Relaxed structures from a DFT study of Zr on Ga's site at the intrinsic stacking fault on (111) in GaAs (F-43m)

They can include metastable forms, forms that only their symmetry keeps from distorting, and reference structures, such as a clean host or a free molecule. Many lattices were held, and may come from another functional. Learned potentials proposed many of the starting structures, and made any amorphous part.

A periodic cell with the fault and a point defect at one site (96 As, 95 Ga and 1 Zr atoms, charge +1), relaxed in r2SCAN:
192
Lattice="12.0318 -6.9465 0 0 13.8931 0 0 0 26.2312" pbc="T T T"
Ga 10.012 -3.413 -0.003
Ga 4.069 -0.016 -0.002
Ga 9.982 3.432 -0.002
Ga 2.02 3.533 -0.002
Ga 7.962 6.93 -0.002
Ga 2.049 10.378 -0.003
As 6.016 -3.472 2.445
As 10.02 -3.466 2.448
As 4.019 0.003 2.449
As 8.021 0.001 2.445
As 2.011 3.481 2.449
As 6.016 3.474 2.445
As 10.023 3.465 2.449
As 0 6.947 2.445
As 4.011 6.948 2.445
As 8.012 6.95 2.449
As 2.008 10.412 2.448
As -0.001 0.001 2.58
Ga 8.016 -4.627 3.272
Ga 2.051 -1.183 3.306
Ga 6.024 -1.16 3.273
Ga 10.026 -1.148 3.273
Ga 4.015 2.32 3.272
Ga 8.014 2.312 3.273
Ga 0 2.37 3.306
Ga 2.007 5.798 3.273
Ga 6.008 5.786 3.273
Ga 9.981 5.763 3.306
Ga 0 9.257 3.272
Ga 4.018 9.259 3.273
As 8.019 -4.629 5.721
As 2.015 -1.163 5.746
As 6.018 -1.158 5.724
As 10.025 -1.154 5.723
As -0.001 2.329 5.746
As 4.012 2.317 5.721
As 8.019 2.314 5.723
As 2.006 5.792 5.723
As 6.013 5.789 5.723
As 10.015 5.784 5.746
As -0.001 9.261 5.721
As 4.012 9.261 5.723
Ga 10.02 -5.784 6.544
Ga 8.023 -2.314 6.543
Ga 2.01 1.162 6.544
Ga 6.016 1.157 6.543
Ga 10.025 1.16 6.543
Ga 4.009 4.633 6.543
Ga 2.006 8.106 6.543
Ga 6.016 8.104 6.543
Ga 0 11.572 6.544
Ga 4.023 -2.322 6.553
Ga 0 4.647 6.553
Ga 8.008 4.624 6.552
As 10.025 -5.787 8.993
As 4.014 -2.316 8.999
As 8.021 -2.315 8.992
As 2.005 1.159 8.993
As 6.016 1.159 8.992
As 10.026 1.158 8.992
As 0 4.636 8.999
As 4.01 4.632 8.992
As 8.017 4.63 8.999
As 2.005 8.105 8.992
As 6.015 8.105 8.992
As -0.001 11.578 8.993
Ga 6.019 -3.474 9.819
Ga 10.026 -3.471 9.815
Ga 0 0.001 9.813
Ga 4.012 0.002 9.815
Ga 8.021 0.001 9.814
Ga 2.006 3.475 9.814
Ga 6.013 3.473 9.818
Ga 10.026 3.473 9.814
Ga 4.01 6.948 9.814
Ga 8.02 6.948 9.815
Ga 0 6.951 9.818
Ga 2.006 10.42 9.815
As 6.017 -3.473 12.281
As 10.025 -3.473 12.278
As -0.001 0.001 12.277
As 4.01 0.001 12.278
As 8.021 0.001 12.278
As 2.005 3.474 12.278
As 6.014 3.473 12.28
As 10.026 3.473 12.278
As 0 6.948 12.281
As 4.01 6.947 12.278
As 8.021 6.948 12.278
As 2.005 10.42 12.278
Ga 10.026 -5.789 13.1
Ga 4.01 -2.315 13.099
Ga 8.021 -2.314 13.102
Ga 2.004 1.158 13.1
Ga 6.015 1.158 13.101
Ga 10.025 1.158 13.101
Ga -0.001 4.631 13.098
Ga 4.009 4.632 13.101
Ga 8.02 4.631 13.098
Ga 2.005 8.105 13.101
Ga 6.015 8.104 13.101
Ga -0.001 11.578 13.1
As 10.027 -5.788 15.566
As 4.01 -2.314 15.564
As 8.021 -2.314 15.567
As 2.006 1.158 15.566
As 6.017 1.159 15.567
As 10.027 1.158 15.567
As 0 4.63 15.564
As 4.011 4.632 15.567
As 8.023 4.633 15.564
As 2.006 8.104 15.567
As 6.016 8.105 15.567
As 0.001 11.578 15.566
Ga 6.015 -3.471 16.379
Ga 10.027 -3.472 16.379
Ga 0.001 0.001 16.381
Ga 4.012 0.001 16.379
Ga 8.022 0.001 16.383
Ga 2.006 3.474 16.379
Ga 6.019 3.475 16.378
Ga 10.027 3.474 16.379
Ga 0.001 6.945 16.378
Ga 4.011 6.947 16.383
Ga 8.022 6.947 16.379
Ga 2.006 10.42 16.379
As 6.011 -3.47 18.834
As 10.026 -3.471 18.835
As 0 0 18.838
As 4.012 0 18.835
As 8.022 0 18.839
As 2.006 3.475 18.835
As 6.021 3.476 18.833
As 10.026 3.472 18.835
As 0.001 6.941 18.833
As 4.011 6.947 18.839
As 8.02 6.947 18.835
As 2.006 10.419 18.835
Ga 8.016 -4.628 19.635
Ga 2.007 -1.158 19.642
Ga 0 2.318 19.642
Ga 4.017 2.319 19.635
Ga 2.007 5.789 19.65
Ga 10.025 5.788 19.642
Ga 0.001 9.256 19.635
Ga 4.011 9.262 19.65
Ga 6.017 -1.157 19.65
Ga 10.026 -1.157 19.65
Ga 8.022 2.315 19.65
Ga 6.016 5.79 19.65
As 8.003 -4.62 22.094
As 2.013 -1.162 22.105
As 6.016 -1.158 22.111
As 10.027 -1.157 22.111
As 0 2.325 22.105
As 4.028 2.326 22.093
As 8.021 2.314 22.11
As 2.006 5.79 22.11
As 6.015 5.788 22.111
As 10.018 5.784 22.105
As 0 9.242 22.093
As 4.012 9.262 22.111
Ga 10.01 -5.779 22.869
Ga 4.018 -2.319 22.928
Ga 8.023 -2.31 22.927
Ga 2.022 1.168 22.869
Ga 6.019 1.154 22.927
Ga 10.022 1.158 22.927
Ga 0.001 4.64 22.927
Ga 4.009 4.635 22.927
Ga 8.014 4.627 22.927
Ga 2.011 8.104 22.927
Ga 6.013 8.101 22.927
Ga 0 11.558 22.868
As 9.916 -5.725 25.347
As 2.114 1.221 25.346
As -0.001 11.452 25.345
As 4.019 -2.32 25.388
As 8.006 -2.301 25.387
As 10.023 1.138 25.387
As 6.035 1.164 25.387
As 0 4.641 25.388
As 4.026 4.645 25.387
As 8.012 4.626 25.388
As 2.01 8.085 25.387
As 5.996 8.112 25.387
Zr 12.03 -6.946 26.218
Ga 6.02 -3.474 26.225
Ga 8.022 0.001 26.224
Ga 6.012 3.471 26.225
Ga 4.011 6.947 26.224
Ga 0.001 6.952 26.224
